Relaxed crystal structures

BaCaGa4O8 (Imm2), relaxed in PBE:
{"group": "Imm2", "cell": {"a": 8.322, "b": 9.282, "c": 5.238}, "sites": [["Ba", "2a", 0, 0, 0], ["Ca", "2b", 0, 0.5, 0.4246], ["Ga", "8e", 0.2085, 0.3326, 0.9548], ["O", "4c", 0.1922, 0, 0.5707], ["O", "4d", 0, 0.3261, 0.0856], ["O", "8e", 0.2054, 0.3352, 0.5978]]}

Ba4Zr3O10 (I4/mmm), no spin, relaxed in PBE:
{"group": "I4/mmm", "cell": {"a": 4.228, "c": 30.384}, "sites": [["Zr", "2a", 0, 0, 0], ["Zr", "4e", 0, 0, 0.1401], ["Ba", "4e", 0, 0, 0.4311], ["Ba", "4e", 0, 0, 0.2963], ["O", "4c", 0, 0.5, 0], ["O", "4e", 0, 0, 0.0695], ["O", "8g", 0, 0.5, 0.1392], ["O", "4e", 0, 0, 0.2091]]}

BaCrO4 (I41/a), relaxed in PBE:
{"group": "I4_1/a", "origin": 1, "cell": {"a": 5.393, "c": 13.323}, "sites": [["Cr", "4a", 0, 0, 0], ["Ba", "4b", 0, 0, 0.5], ["O", "16f", 0.2402, 0.0818, 0.07]]}

BaSn(BO3)2 (R-3), relaxed in PBE:
{"group": "R-3", "cell": {"a": 5.07, "c": 17.939}, "sites": [["Ba", "3a", 0, 0, 0], ["Sn", "3b", 0, 0, 0.5], ["B", "6c", 0, 0, 0.2311], ["O", "18f", 0.2378, -0.0603, 0.2353]]}
